Relaxed point defects in Al2CS (I-42d)

Each is one defect in a periodic cell, named by the atoms that it adds and removes. Nearby atoms may have rearranged, and its site needn't be the most stable one. Unless it was free, the lattice is the bulk crystal's, which may come from another functional.

Pt in place of one Al atom (Al31C16PtS16, charge +1), loosely relaxed in r2SCAN:
64
Lattice="-10.0302 0 0 0 -10.0302 0 -5.0151 -5.0151 9.6797" pbc="T T T"
Pt -9.521 -9.545 0.406
Al -5.899 -6.332 1.133
Al -1.015 -6.188 1.069
Al -4.155 -8.805 1.179
Al -9.12 -3.788 1.17
Al -4.122 -3.783 1.179
Al -5.891 -1.278 1.199
Al -0.865 -1.295 1.275
C -9.928 -8.177 1.748
S -7.553 -10.098 2.296
S -2.514 -10.053 2.407
C -5.023 -7.554 2.382
S -7.507 -5.047 2.377
S -2.497 -5.045 2.422
C -9.99 -2.567 2.413
C -4.988 -2.542 2.396
C -10.128 -7.322 2.678
Al -6.313 -8.464 3.532
Al -8.703 -11.677 3.566
Al -3.764 -11.689 3.625
Al -3.793 -6.678 3.611
Al -11.258 -3.406 3.618
Al -6.241 -3.41 3.609
Al -11.401 -8.565 3.774
Al -8.665 -6.468 3.781
S -9.99 -10.055 4.806
S -5.015 -10.034 4.789
C -7.481 -7.547 4.828
S -4.993 -5.04 4.813
C -12.515 -2.529 4.813
C -7.49 -2.528 4.818
C -2.548 -7.54 4.854
S -10.005 -4.985 4.878
Al -11.636 -11.32 6.034
Al -6.61 -11.285 6.003
Al -8.382 -8.786 6.04
Al -3.415 -8.821 6.049
Al -11.613 -6.311 6.025
Al -6.582 -6.287 6.045
Al -3.355 -3.797 6.013
Al -8.353 -3.749 6.064
S -9.996 -12.555 7.231
S -4.982 -12.544 7.2
C -12.52 -10.06 7.225
C -7.495 -10.046 7.233
S -4.995 -7.551 7.245
S -9.994 -7.547 7.234
C -12.464 -5.04 7.192
C -7.469 -5.036 7.261
Al -6.213 -14.115 8.415
Al -13.738 -10.979 8.45
Al -8.771 -10.925 8.42
Al -11.257 -9.192 8.431
Al -6.244 -9.16 8.437
Al -13.648 -6.02 8.374
Al -11.276 -14.163 8.46
Al -8.744 -5.913 8.458
S -12.529 -12.581 9.625
S -7.535 -12.557 9.64
C -15.014 -10.058 9.639
C -10.003 -10.058 9.648
S -12.477 -7.609 9.642
S -7.466 -7.521 9.67
C -10.015 -5.05 9.651

Pt in place of one Al atom (Al31C16PtS16, charge +3), loosely relaxed in r2SCAN:
64
Lattice="-10.0302 0 0 0 -10.0302 0 -5.0151 -5.0151 9.6797" pbc="T T T"
S -7.45 -2.64 0.046
C -4.979 -0.02 0.008
Pt -9.196 -9.364 0.075
Al -1.016 -6.199 1.07
Al -4.136 -8.785 1.211
Al -5.873 -6.284 1.215
Al -9.151 -3.809 1.214
Al -4.099 -3.782 1.185
Al -5.851 -1.255 1.246
Al -0.82 -1.251 1.255
C -9.786 -8.362 1.564
S -7.498 -10.084 2.331
S -2.462 -10.037 2.392
C -5.006 -7.536 2.413
S -7.547 -5.057 2.421
S -2.476 -5.047 2.423
C -4.977 -2.559 2.406
C -9.988 -2.524 2.411
C -10.09 -7.521 2.492
Al -8.702 -11.65 3.572
Al -3.75 -11.704 3.628
Al -6.298 -8.455 3.553
Al -3.778 -6.649 3.626
Al -11.267 -3.39 3.615
Al -6.252 -3.4 3.619
Al -8.716 -6.55 3.741
Al -11.387 -8.555 3.778
S -10.003 -10.053 4.824
S -4.996 -10.033 4.769
C -7.513 -7.558 4.826
S -5.004 -5.035 4.831
C -12.519 -2.549 4.84
C -7.51 -2.522 4.817
C -2.534 -7.51 4.877
S -10.084 -5.03 4.889
Al -11.634 -11.326 6.046
Al -6.653 -11.246 5.974
Al -3.4 -8.86 6.006
Al -8.416 -8.781 6.048
Al -6.631 -6.266 6.009
Al -8.375 -3.751 6.044
Al -3.45 -3.747 6.037
Al -11.643 -6.32 6.107
S -10.015 -12.585 7.239
S -5.011 -12.456 7.167
C -12.509 -10.047 7.227
C -7.533 -10.043 7.237
S -5.063 -7.625 7.183
S -10.017 -7.511 7.287
C -7.474 -5.024 7.253
C -12.656 -4.972 7.422
Al -6.239 -14.019 8.324
Al -13.64 -6.384 8.311
Al -13.767 -10.906 8.434
Al -8.783 -10.943 8.422
Al -11.241 -9.206 8.435
Al -6.298 -9.182 8.463
Al -8.728 -5.889 8.485
Al -11.248 -14.127 8.55
S -7.516 -12.576 9.645
S -12.532 -12.499 9.615
C -9.998 -10.066 9.663
C -5.005 -10.044 9.65
S -7.436 -7.481 9.673

Pt in place of one Al atom (Al31C16PtS16, charge -1), loosely relaxed in r2SCAN:
64
Lattice="-10.0302 0 0 0 -10.0302 0 -5.0151 -5.0151 9.6797" pbc="T T T"
S -2.474 -2.498 0.014
Al -0.843 -6.352 1.118
Al -4.122 -8.789 1.199
Pt -9.264 -8.372 1.181
Al -5.906 -6.304 1.173
Al -9.143 -3.772 1.201
Al -4.11 -3.78 1.216
Al -5.884 -1.258 1.239
Al -0.804 -1.174 1.253
S -7.442 -10.11 2.449
S -2.492 -10.026 2.439
C -5.013 -7.539 2.404
S -7.522 -5.055 2.413
S -2.517 -5.012 2.392
C -10.003 -2.506 2.418
C -4.991 -2.534 2.421
C -10.25 -7.411 2.616
Al -8.72 -11.653 3.607
Al -3.748 -11.672 3.627
Al -6.274 -8.46 3.593
Al -3.761 -6.638 3.609
Al -11.275 -3.407 3.6
Al -6.253 -3.413 3.617
Al -8.774 -6.687 3.673
Al -11.349 -8.443 3.765
S -4.995 -10.044 4.848
C -7.49 -7.557 4.845
S -10.024 -5.026 4.833
S -5.004 -5.029 4.839
C -12.514 -2.52 4.832
C -7.502 -2.535 4.835
S -10.013 -10.052 4.855
C -2.578 -7.521 4.894
Al -11.638 -11.297 6.049
Al -6.622 -11.296 6.032
Al -11.646 -6.284 6.039
Al -6.615 -6.289 6.043
Al -8.393 -3.779 6.034
Al -3.369 -3.772 6.04
Al -8.39 -8.794 6.052
Al -3.431 -8.78 6.089
S -9.988 -12.546 7.23
S -5.001 -12.536 7.226
C -12.525 -10.035 7.248
S -10.012 -7.533 7.25
C -12.494 -5.02 7.24
C -7.51 -5.035 7.243
C -7.501 -10.043 7.259
S -5.021 -7.515 7.295
Al -11.23 -14.18 8.443
Al -6.256 -14.132 8.43
Al -13.771 -10.941 8.457
Al -8.768 -10.925 8.455
Al -11.28 -9.15 8.46
Al -6.261 -9.146 8.48
Al -13.735 -5.878 8.462
Al -8.738 -5.922 8.477
S -12.468 -12.568 9.522
C -15.015 -15.006 9.626
S -7.541 -12.553 9.649
C -15.023 -10.031 9.658
C -10.022 -10.037 9.662
S -12.516 -7.534 9.676
C -9.999 -5.043 9.675

Pt in place of one Al atom (Al31C16PtS16, charge -3), loosely relaxed in r2SCAN:
64
Lattice="-10.0302 0 0 0 -10.0302 0 -5.0151 -5.0151 9.6797" pbc="T T T"
S -2.52 -2.529 0.013
C -5.008 -0.018 0.01
Al -0.693 -6.517 1.095
Pt -9.36 -8.782 1.212
Al -4.122 -8.783 1.207
Al -5.901 -6.278 1.155
Al -9.177 -3.762 1.203
Al -4.092 -3.765 1.206
Al -5.899 -1.253 1.257
Al -10.706 -0.992 1.326
C -5.008 -7.514 2.402
S -7.503 -5.011 2.419
S -2.512 -5.006 2.396
C -10.001 -2.481 2.428
C -4.996 -2.535 2.427
S -7.451 -10.094 2.452
S -2.524 -10.019 2.456
C -10.121 -7.364 2.668
Al -3.753 -11.66 3.62
Al -8.717 -11.636 3.619
Al -6.29 -8.437 3.574
Al -3.738 -6.62 3.599
Al -11.283 -3.391 3.586
Al -6.257 -3.401 3.629
Al -11.307 -8.389 3.688
Al -8.746 -6.628 3.679
S -4.995 -10.042 4.833
C -7.478 -7.541 4.849
C -12.521 -2.506 4.833
S -10.012 -10.044 4.858
C -2.553 -7.509 4.879
S -10.037 -4.961 4.856
S -5.005 -5.019 4.852
C -7.501 -2.52 4.853
Al -11.627 -11.287 6.045
Al -6.612 -11.288 6.044
Al -8.386 -8.786 6.044
Al -11.632 -6.26 6.03
Al -8.429 -3.758 6.038
Al -3.37 -3.758 6.049
Al -3.413 -8.787 6.051
Al -6.62 -6.288 6.061
S -4.998 -12.534 7.235
C -12.516 -10.026 7.238
S -5.021 -7.591 7.234
S -10.02 -7.528 7.242
C -12.489 -5.007 7.241
C -7.57 -5.037 7.212
S -10.009 -12.531 7.262
C -7.507 -10.043 7.26
Al -6.291 -14.19 8.4
Al -13.759 -5.92 8.408
Al -11.307 -14.142 8.518
Al -13.734 -10.942 8.47
Al -8.767 -10.919 8.471
Al -6.27 -9.152 8.502
Al -11.272 -9.146 8.461
Al -8.753 -5.925 8.491
C -5.104 -5.184 9.417
S -7.538 -12.563 9.641
S -12.469 -12.489 9.637
C -15.016 -10.064 9.663
C -10.011 -10.015 9.667
S -12.519 -7.537 9.672

Pt in place of one Al atom (Al31C16PtS16, charge -2, atomic moments summing to 0.7 μB), loosely relaxed in r2SCAN:
64
Lattice="-10.0302 0 0 0 -10.0302 0 -5.0151 -5.0151 9.6797" pbc="T T T"
S -2.495 -2.515 0.011
C -4.994 -0.024 0
Al -0.776 -6.405 1.12
Al -4.117 -8.787 1.2
Pt -9.275 -8.503 1.232
Al -5.903 -6.295 1.159
Al -9.149 -3.772 1.202
Al -4.103 -3.775 1.215
Al -5.892 -1.257 1.243
Al -0.784 -1.152 1.244
S -7.455 -10.103 2.433
S -2.498 -10.032 2.442
C -5.009 -7.53 2.4
S -7.51 -5.036 2.414
S -2.514 -5.01 2.392
C -10.005 -2.503 2.42
C -4.993 -2.532 2.422
C -10.223 -7.353 2.664
Al -3.748 -11.668 3.624
Al -8.72 -11.646 3.604
Al -6.292 -8.447 3.572
Al -3.752 -6.632 3.605
Al -11.274 -3.407 3.602
Al -6.256 -3.407 3.62
Al -11.335 -8.417 3.735
Al -8.765 -6.665 3.658
S -4.997 -10.042 4.835
C -7.489 -7.549 4.841
S -5.006 -5.023 4.843
C -12.518 -2.517 4.835
C -7.503 -2.526 4.839
S -10.013 -10.051 4.852
C -2.574 -7.516 4.893
S -10.025 -4.987 4.858
Al -11.633 -11.295 6.049
Al -6.617 -11.293 6.035
Al -8.388 -8.791 6.043
Al -11.641 -6.271 6.037
Al -6.621 -6.288 6.044
Al -8.404 -3.768 6.038
Al -3.371 -3.766 6.049
Al -3.426 -8.787 6.075
S -9.991 -12.538 7.244
S -5 -12.538 7.234
C -12.522 -10.034 7.246
S -10.015 -7.533 7.245
C -12.501 -5.018 7.248
C -7.53 -5.036 7.231
C -7.503 -10.042 7.256
S -5.025 -7.549 7.265
Al -6.261 -14.172 8.429
Al -13.766 -5.897 8.444
Al -11.264 -14.16 8.474
Al -13.75 -10.95 8.469
Al -8.763 -10.924 8.463
Al -11.275 -9.151 8.46
Al -6.26 -9.152 8.484
Al -8.747 -5.92 8.476
S -7.532 -12.558 9.648
S -12.45 -12.531 9.572
C -5.026 -5.056 9.566
C -15.015 -10.041 9.657
C -10.012 -10.025 9.664
S -12.516 -7.537 9.669

Pt in place of one Al atom (Al31C16PtS16, atomic moments summing to 0.4 μB), loosely relaxed in r2SCAN:
64
Lattice="-10.0302 0 0 0 -10.0302 0 -5.0151 -5.0151 9.6797" pbc="T T T"
Pt -9.611 -9.596 0.415
Al -5.897 -6.328 1.134
Al -0.916 -6.244 1.098
Al -4.138 -8.803 1.178
Al -9.118 -3.807 1.182
Al -4.121 -3.787 1.189
Al -5.892 -1.274 1.196
Al -0.882 -1.309 1.314
C -10.009 -8.173 1.708
S -7.546 -10.099 2.305
S -2.523 -10.046 2.437
C -5.015 -7.552 2.379
S -7.499 -5.048 2.397
S -2.501 -5.048 2.395
C -9.994 -2.594 2.428
C -4.992 -2.537 2.395
C -10.132 -7.289 2.679
Al -6.31 -8.455 3.528
Al -8.714 -11.679 3.568
Al -3.764 -11.683 3.619
Al -3.777 -6.677 3.6
Al -11.268 -3.437 3.62
Al -6.24 -3.414 3.606
Al -11.336 -8.509 3.757
Al -8.707 -6.5 3.769
S -9.987 -10.058 4.806
S -5.02 -10.037 4.794
C -7.477 -7.542 4.825
S -4.989 -5.042 4.812
C -12.517 -2.53 4.809
C -7.488 -2.528 4.817
C -2.547 -7.545 4.851
S -9.996 -4.99 4.887
Al -11.63 -11.319 6.023
Al -6.61 -11.286 6.005
Al -8.38 -8.787 6.03
Al -3.414 -8.816 6.044
Al -11.615 -6.312 6.015
Al -6.579 -6.289 6.04
Al -3.356 -3.796 6.012
Al -8.359 -3.748 6.06
S -9.995 -12.544 7.232
S -4.981 -12.536 7.188
C -12.516 -10.061 7.218
C -7.494 -10.044 7.233
S -9.994 -7.549 7.23
C -12.459 -5.038 7.184
S -4.99 -7.541 7.258
C -7.469 -5.032 7.253
Al -6.226 -14.096 8.416
Al -13.732 -10.982 8.449
Al -8.768 -10.92 8.429
Al -11.261 -9.186 8.433
Al -6.238 -9.165 8.442
Al -13.651 -5.985 8.389
Al -11.271 -14.163 8.457
Al -8.741 -5.914 8.453
S -12.516 -12.582 9.622
S -7.548 -12.534 9.645
C -15.001 -10.057 9.629
C -10.007 -10.05 9.648
S -12.48 -7.609 9.643
C -10.008 -5.05 9.648
S -7.47 -7.524 9.67

Pt in place of one Al atom (Al31C16PtS16, charge +2, atomic moments summing to 0.6 μB), loosely relaxed in r2SCAN:
64
Lattice="-10.0302 0 0 0 -10.0302 0 -5.0151 -5.0151 9.6797" pbc="T T T"
Pt -9.414 -9.544 0.391
Al -1.023 -6.173 1.077
Al -4.149 -8.794 1.183
Al -5.901 -6.316 1.16
Al -9.134 -3.804 1.191
Al -4.123 -3.781 1.184
Al -5.876 -1.27 1.201
Al -0.87 -1.287 1.308
C -9.906 -8.248 1.691
S -7.544 -10.102 2.314
S -2.506 -10.039 2.407
C -5.018 -7.546 2.386
S -7.522 -5.049 2.394
S -2.501 -5.043 2.422
C -9.992 -2.569 2.424
C -4.996 -2.541 2.397
C -10.125 -7.378 2.612
Al -6.306 -8.447 3.541
Al -8.716 -11.682 3.584
Al -3.766 -11.688 3.618
Al -3.791 -6.669 3.613
Al -11.267 -3.41 3.622
Al -6.246 -3.41 3.613
Al -11.401 -8.569 3.775
Al -8.685 -6.493 3.761
S -9.995 -10.049 4.815
S -5.021 -10.036 4.783
C -7.494 -7.544 4.828
S -4.996 -5.04 4.817
C -12.518 -2.522 4.809
C -7.494 -2.527 4.823
C -2.547 -7.536 4.857
S -10.022 -5.006 4.882
Al -11.634 -11.322 6.034
Al -6.622 -11.278 6.004
Al -8.391 -8.782 6.043
Al -3.414 -8.842 6.03
Al -11.601 -6.329 6.024
Al -6.598 -6.273 6.033
Al -3.387 -3.77 5.997
Al -8.355 -3.743 6.072
S -10 -12.551 7.238
S -4.979 -12.519 7.188
C -12.521 -10.061 7.225
C -7.503 -10.04 7.235
S -5.008 -7.558 7.235
C -12.473 -5.006 7.203
S -10 -7.537 7.252
C -7.457 -5.024 7.27
Al -13.581 -6.159 8.288
Al -6.21 -14.062 8.403
Al -13.752 -10.963 8.446
Al -8.773 -10.924 8.42
Al -11.254 -9.2 8.424
Al -6.261 -9.163 8.448
Al -11.256 -14.143 8.479
Al -8.734 -5.903 8.467
S -12.549 -12.581 9.624
C -15.021 -10.052 9.64
S -7.526 -12.55 9.654
C -10.009 -10.061 9.652
S -12.484 -7.619 9.663
S -7.458 -7.507 9.674
C -10.008 -5.042 9.657
